Relaxed crystal structures

ZrNiH3 (Cmcm), relaxed in r2SCAN:
{"group": "Cmcm", "cell": {"a": 3.503, "b": 10.458, "c": 4.3}, "sites": [["Zr", "4c", 0, 0.1386, 0.25], ["Ni", "4c", 0, 0.4306, 0.25], ["H", "4c", 0, 0.9308, 0.25], ["H", "8f", 0, 0.3133, 0.501]]}
